Relaxed structures from a DFT study of HCl adsorbed on Si-terminated CoSi2(111) precovered with 5.4 SiCl per nm²

They can include metastable forms and reference structures, such as a clean host or a free molecule. Learned potentials proposed many of the starting structures, and made any amorphous part.

A slab (Cl7Co36HSi78), relaxed in rev-vdW-DF2 with the first 54 atoms held:
122
Lattice="11.3475 0 0 -5.6737 9.8272 0 0 0 27.5" pbc="T T F"
Si 0 2.184 6
Si 3.783 2.184 6
Si 7.565 2.184 6
Si -1.891 5.46 6
Si 1.891 5.46 6
Si 5.674 5.46 6
Si -3.782 8.735 6
Si 0 8.735 6
Si 3.783 8.735 6
Co 1.891 1.092 6.772
Co 5.674 1.092 6.772
Co 9.456 1.092 6.772
Co 0 4.368 6.772
Co 3.783 4.368 6.772
Co 7.565 4.368 6.772
Co -1.891 7.643 6.772
Co 1.891 7.643 6.772
Co 5.674 7.643 6.772
Si 0 0 7.544
Si 3.783 0 7.544
Si 7.565 0 7.544
Si -1.891 3.276 7.544
Si 1.891 3.276 7.544
Si 5.674 3.276 7.544
Si -3.783 6.552 7.544
Si 0 6.552 7.544
Si 3.783 6.552 7.544
Si 1.891 1.092 9.088
Si 5.674 1.092 9.088
Si 9.456 1.092 9.088
Si 0 4.368 9.088
Si 3.783 4.368 9.088
Si 7.565 4.368 9.088
Si -1.891 7.643 9.088
Si 1.891 7.643 9.088
Si 5.674 7.643 9.088
Co 0 0 9.861
Co 3.783 0 9.861
Co 7.565 0 9.861
Co -1.891 3.276 9.861
Co 1.891 3.276 9.861
Co 5.674 3.276 9.861
Co -3.783 6.552 9.861
Co 0 6.552 9.861
Co 3.783 6.552 9.861
Si 0 2.184 10.633
Si 3.783 2.184 10.633
Si 7.565 2.184 10.633
Si -1.891 5.46 10.633
Si 1.891 5.46 10.633
Si 5.674 5.46 10.633
Si -3.782 8.735 10.633
Si 0 8.735 10.633
Si 3.783 8.735 10.633
Si 3.783 0.005 12.18
Si 7.567 0 12.172
Si 1.895 3.273 12.178
Si 5.67 3.272 12.181
Si 9.457 3.267 12.182
Si 0.007 6.554 12.183
Si 3.785 6.552 12.174
Si 7.561 6.553 12.182
Si -5.674 9.825 12.173
Co -1.89 5.457 12.922
Co 1.9 5.462 12.95
Co -3.784 8.739 12.948
Co 0.002 2.175 12.951
Co 3.784 2.182 12.976
Co 7.563 2.177 12.954
Co 5.671 5.458 12.95
Co 0.006 8.741 12.951
Co 3.783 8.735 12.957
Si 1.888 1.091 13.729
Si 5.674 1.092 13.735
Si 9.454 1.09 13.723
Si -0.003 4.369 13.704
Si 3.782 4.37 13.729
Si 7.566 4.37 13.71
Si -1.892 7.642 13.704
Si 1.891 7.646 13.721
Si 5.669 7.646 13.717
Si -0.023 2.2 15.229
Si 7.567 2.202 15.231
Si -1.9 5.465 15.205
Si 1.864 5.472 15.228
Si 5.681 5.471 15.228
Si -3.791 8.726 15.227
Si -0.013 8.725 15.229
Si 3.772 8.742 15.229
Si 3.769 2.189 15.253
Co -0.02 4.38 16.029
Co 7.566 4.382 16.046
Co -1.903 7.638 16.029
Co 1.869 1.091 16.118
Co 5.67 1.095 16.122
Co 9.442 1.114 16.115
Co 3.772 4.385 16.116
Co 1.867 7.644 16.11
Co 5.673 7.642 16.108
Si 0.019 0.025 16.68
Si 7.519 0.026 16.682
Si -1.895 3.329 16.675
Si 1.796 3.33 16.728
Si 5.744 3.33 16.724
Si -3.752 6.542 16.671
Si -0.055 6.534 16.681
Si 3.77 6.518 16.679
Si -1.903 9.735 16.73
Si 9.441 0.36 18.22
Si 2.517 1.471 18.21
Si 5.018 1.473 18.214
Si 3.769 3.641 18.211
Si 2.511 8.015 18.216
Si 5.024 8.016 18.216
H 7.769 4.487 18.689
Cl 7.858 4.546 20.004
Cl 1.776 1.046 20.079
Cl 5.757 1.033 20.078
Cl 9.462 1.22 20.081
Cl 3.758 4.501 20.075
Cl 1.718 7.556 20.056
Cl 5.784 7.602 20.075

A slab (Cl7Co36HSi78), relaxed in rev-vdW-DF2 with the first 54 atoms held:
122
Lattice="11.3475 0 0 -5.6737 9.8272 0 0 0 27.5" pbc="T T F"
Si 0 2.184 6
Si 3.783 2.184 6
Si 7.565 2.184 6
Si -1.891 5.46 6
Si 1.891 5.46 6
Si 5.674 5.46 6
Si -3.782 8.735 6
Si 0 8.735 6
Si 3.783 8.735 6
Co 1.891 1.092 6.772
Co 5.674 1.092 6.772
Co 9.456 1.092 6.772
Co 0 4.368 6.772
Co 3.783 4.368 6.772
Co 7.565 4.368 6.772
Co -1.891 7.643 6.772
Co 1.891 7.643 6.772
Co 5.674 7.643 6.772
Si 0 0 7.544
Si 3.783 0 7.544
Si 7.565 0 7.544
Si -1.891 3.276 7.544
Si 1.891 3.276 7.544
Si 5.674 3.276 7.544
Si -3.783 6.552 7.544
Si 0 6.552 7.544
Si 3.783 6.552 7.544
Si 1.891 1.092 9.088
Si 5.674 1.092 9.088
Si 9.456 1.092 9.088
Si 0 4.368 9.088
Si 3.783 4.368 9.088
Si 7.565 4.368 9.088
Si -1.891 7.643 9.088
Si 1.891 7.643 9.088
Si 5.674 7.643 9.088
Co 0 0 9.861
Co 3.783 0 9.861
Co 7.565 0 9.861
Co -1.891 3.276 9.861
Co 1.891 3.276 9.861
Co 5.674 3.276 9.861
Co -3.783 6.552 9.861
Co 0 6.552 9.861
Co 3.783 6.552 9.861
Si 0 2.184 10.633
Si 3.783 2.184 10.633
Si 7.565 2.184 10.633
Si -1.891 5.46 10.633
Si 1.891 5.46 10.633
Si 5.674 5.46 10.633
Si -3.782 8.735 10.633
Si 0 8.735 10.633
Si 3.783 8.735 10.633
Si 3.784 0.005 12.181
Si 1.895 3.273 12.179
Si 5.67 3.271 12.181
Si 9.458 3.267 12.182
Si 0.009 6.555 12.182
Si 3.784 6.553 12.174
Si 7.562 6.554 12.182
Si -5.673 9.825 12.174
Si 1.894 9.825 12.171
Co -1.887 5.459 12.919
Co 5.669 5.46 12.947
Co -3.784 8.739 12.95
Co 0.002 2.175 12.952
Co 3.785 2.182 12.977
Co 7.564 2.174 12.951
Co 1.9 5.462 12.952
Co 0.007 8.741 12.953
Co 3.783 8.735 12.959
Si 1.889 1.091 13.73
Si 5.675 1.091 13.736
Si 9.454 1.09 13.725
Si -0.003 4.369 13.706
Si 3.781 4.37 13.73
Si 7.567 4.37 13.697
Si -1.891 7.642 13.705
Si 1.892 7.646 13.724
Si 5.669 7.646 13.718
Si -0.026 2.203 15.231
Si 7.569 2.2 15.229
Si -1.899 5.466 15.203
Si 1.863 5.472 15.23
Si 5.679 5.472 15.225
Si -3.79 8.723 15.229
Si -0.012 8.724 15.231
Si 3.771 8.743 15.231
Si 3.772 2.189 15.254
Co -0.022 4.381 16.032
Co 7.564 4.382 16.015
Co -1.902 7.638 16.031
Co 1.87 1.092 16.116
Co 5.671 1.093 16.123
Co 9.444 1.113 16.121
Co 3.772 4.383 16.117
Co 1.868 7.643 16.117
Co 5.671 7.644 16.112
Si 0.022 0.028 16.679
Si 7.519 0.026 16.683
Si -1.906 3.336 16.681
Si 1.796 3.331 16.729
Si 5.753 3.333 16.726
Si -3.75 6.532 16.672
Si -0.056 6.533 16.685
Si 3.769 6.516 16.678
Si -1.903 9.736 16.729
Si 9.44 0.364 18.224
Si 2.518 1.47 18.208
Si 5.021 1.471 18.213
Si 3.773 3.635 18.209
Si 2.509 8.015 18.221
Si 5.018 8.02 18.211
Cl 1.777 1.044 20.08
Cl 5.746 1.011 20.08
Cl 9.458 1.238 20.087
Cl 3.761 4.499 20.078
H 7.065 5.473 20.13
Cl 1.728 7.554 20.068
Cl 5.793 7.601 20.091
Cl 7.761 4.384 20.252

A slab (Cl7Co36HSi78), relaxed in rev-vdW-DF2 with the first 54 atoms held:
122
Lattice="11.3475 0 0 -5.6737 9.8272 0 0 0 27.5" pbc="T T F"
Si 0 2.184 6
Si 3.783 2.184 6
Si 7.565 2.184 6
Si -1.891 5.46 6
Si 1.891 5.46 6
Si 5.674 5.46 6
Si -3.782 8.735 6
Si 0 8.735 6
Si 3.783 8.735 6
Co 1.891 1.092 6.772
Co 5.674 1.092 6.772
Co 9.456 1.092 6.772
Co 0 4.368 6.772
Co 3.783 4.368 6.772
Co 7.565 4.368 6.772
Co -1.891 7.643 6.772
Co 1.891 7.643 6.772
Co 5.674 7.643 6.772
Si 0 0 7.544
Si 3.783 0 7.544
Si 7.565 0 7.544
Si -1.891 3.276 7.544
Si 1.891 3.276 7.544
Si 5.674 3.276 7.544
Si -3.783 6.552 7.544
Si 0 6.552 7.544
Si 3.783 6.552 7.544
Si 1.891 1.092 9.088
Si 5.674 1.092 9.088
Si 9.456 1.092 9.088
Si 0 4.368 9.088
Si 3.783 4.368 9.088
Si 7.565 4.368 9.088
Si -1.891 7.643 9.088
Si 1.891 7.643 9.088
Si 5.674 7.643 9.088
Co 0 0 9.861
Co 3.783 0 9.861
Co 7.565 0 9.861
Co -1.891 3.276 9.861
Co 1.891 3.276 9.861
Co 5.674 3.276 9.861
Co -3.783 6.552 9.861
Co 0 6.552 9.861
Co 3.783 6.552 9.861
Si 0 2.184 10.633
Si 3.783 2.184 10.633
Si 7.565 2.184 10.633
Si -1.891 5.46 10.633
Si 1.891 5.46 10.633
Si 5.674 5.46 10.633
Si -3.782 8.735 10.633
Si 0 8.735 10.633
Si 3.783 8.735 10.633
Si -1.888 3.277 12.174
Si 1.887 3.278 12.182
Si 5.682 3.279 12.182
Si 0.001 6.548 12.174
Si -3.78 6.55 12.171
Si 3.785 6.556 12.18
Si -1.89 9.818 12.182
Si 1.896 9.824 12.179
Si 5.671 9.823 12.181
Co -0.003 2.183 12.949
Co 3.784 2.183 12.919
Co 7.575 2.188 12.95
Co 1.891 5.463 12.949
Co 0.002 8.724 12.95
Co -1.891 5.459 12.959
Co 5.681 5.464 12.954
Co -3.783 8.726 12.954
Co 3.785 8.734 12.977
Si 1.893 1.093 13.705
Si 5.671 1.093 13.697
Si 9.456 1.094 13.729
Si -0.004 4.37 13.717
Si 3.782 4.365 13.705
Si 7.565 4.37 13.725
Si -1.893 7.641 13.725
Si 1.889 7.642 13.729
Si 5.675 7.642 13.736
Si 0.007 2.197 15.228
Si 3.772 2.189 15.203
Si 7.538 2.197 15.228
Si 1.885 5.447 15.228
Si 5.66 5.447 15.232
Si -1.903 5.465 15.231
Si -3.779 8.752 15.232
Si -0.024 8.751 15.228
Si 3.772 8.742 15.254
Co 1.89 1.105 16.031
Co 5.653 1.103 16.015
Co 3.77 4.36 16.032
Co 9.446 1.11 16.116
Co -0.001 4.369 16.109
Co 7.541 4.367 16.121
Co 1.873 7.643 16.117
Co 5.67 7.644 16.124
Co -1.902 7.663 16.12
Si 0.074 0.056 16.73
Si 3.772 0.059 16.675
Si 7.468 0.057 16.724
Si 9.445 3.242 16.681
Si 1.922 3.257 16.681
Si 5.618 3.253 16.681
Si 3.771 6.457 16.731
Si 0.026 6.578 16.678
Si 7.519 6.576 16.682
Si 9.438 0.368 18.21
Si -0.639 4.734 18.217
Si 8.19 4.737 18.224
Si -1.901 6.902 18.216
Si 2.514 8.027 18.209
Si 5.012 8.026 18.211
H 4.925 0.127 20.134
Cl 9.465 1.225 20.077
Cl 0.155 4.282 20.06
Cl 7.423 4.312 20.086
Cl 1.77 7.587 20.077
Cl 5.753 7.599 20.084
Cl -1.925 7.776 20.1
Cl 5.512 1.279 20.257
